Relaxed surfaces of CaSnO3 (Pnma)

Miller indices refer to the conventional cell with roughly a = 5.7 Å, b = 7.9 Å, c = 5.5 Å. A slab's termination, or an adsorbate's site, needn't be the most stable one. Unless it was free, the lattice is the bulk crystal's, which may come from another functional.

A (010) slab (8 Ca, 24 O and 8 Sn atoms), relaxed in r2SCAN:
40
Lattice="5.5131 0 0 0 5.6838 0 0 0 30.8086" pbc="T T F"
O 4.932 5.54 7.496
Ca 2.835 0.249 7.69
O 1.384 1.614 8.87
O 1.842 4.554 9.103
Sn 0.063 5.615 9.336
Sn 2.75 2.845 9.647
O 3.949 1.218 9.85
O 4.379 4.025 10.034
O 0.589 0.223 11.378
Ca 2.874 5.413 11.416
Ca 5.408 2.513 11.465
O 2.13 3.061 11.533
O 3.878 1.167 12.97
O 4.434 3.979 13.02
Sn 0.023 5.676 13.388
Sn 2.766 2.848 13.472
O 1.11 1.677 13.865
O 1.672 4.543 13.875
Ca 2.678 0.301 15.421
O 3.331 2.622 15.431
Ca 0.078 3.143 15.388
O 4.939 5.464 15.377
O 1.085 1.701 16.934
O 1.646 4.519 16.943
Sn 5.504 0.006 17.337
Sn 2.734 2.834 17.42
O 3.836 1.137 17.789
O 4.392 4.009 17.839
O 0.626 0.219 19.275
Ca 2.862 5.354 19.344
Ca 5.396 2.572 19.393
O 2.168 3.065 19.431
O 3.89 1.183 20.774
O 4.32 4.06 20.959
Sn 0.007 0.003 21.162
Sn 2.694 2.773 21.473
O 0.915 1.713 21.706
O 1.373 4.456 21.939
Ca 5.435 3.091 23.118
O 3.338 2.698 23.313

A (010) slab (12 Ca, 36 O and 12 Sn atoms), relaxed in r2SCAN with the first 26 atoms held:
60
Lattice="5.5131 0 0 0 5.6838 0 0 0 37.1576" pbc="T T F"
O 1.091 1.698 13.859
O 1.666 4.54 13.859
Ca 2.679 0.303 15.404
O 3.327 2.622 15.404
Ca 0.078 3.145 15.404
O 4.942 5.464 15.404
O 1.091 1.698 16.95
O 1.666 4.54 16.95
Sn 0 0 17.378
Sn 2.757 2.842 17.378
O 3.847 1.144 17.806
O 4.422 3.986 17.806
O 0.571 0.22 19.351
Ca 5.435 2.539 19.351
O 2.186 3.061 19.351
Ca 2.835 5.381 19.351
O 3.847 1.144 20.897
O 4.422 3.986 20.897
Sn 0 0 21.325
Sn 2.757 2.842 21.325
O 1.091 1.698 21.753
O 1.666 4.54 21.753
Ca 2.679 0.303 23.299
O 3.327 2.622 23.299
Ca 0.078 3.145 23.299
O 4.942 5.464 23.299
O 3.239 2.607 7.519
O 5.03 5.449 7.519
Ca 2.885 0.361 7.71
Ca 5.385 3.203 7.71
O 1.042 1.748 9.077
O 1.714 4.59 9.077
Sn 0.017 0.013 9.471
Sn 2.739 2.855 9.471
O 3.808 1.107 9.898
O 4.462 3.949 9.898
O 0.566 0.222 11.456
Ca 5.439 2.532 11.468
O 2.19 3.064 11.456
Ca 2.831 5.374 11.468
O 3.847 1.144 13.004
O 4.422 3.986 13.004
Sn 2.757 2.841 13.43
Sn 0 5.683 13.43
O 1.105 1.687 24.824
O 1.651 4.529 24.824
Sn 0.001 0.008 25.268
Sn 2.756 2.85 25.268
O 3.861 1.165 25.739
O 4.409 4.006 25.739
O 0.582 0.216 27.233
O 2.175 3.058 27.233
Ca 5.399 2.56 27.328
Ca 2.871 5.402 27.328
O 3.937 1.241 28.863
O 4.333 4.083 28.863
Sn 2.66 2.817 29.186
Sn 0.097 5.659 29.186
O 1.028 1.728 29.606
O 1.729 4.57 29.606
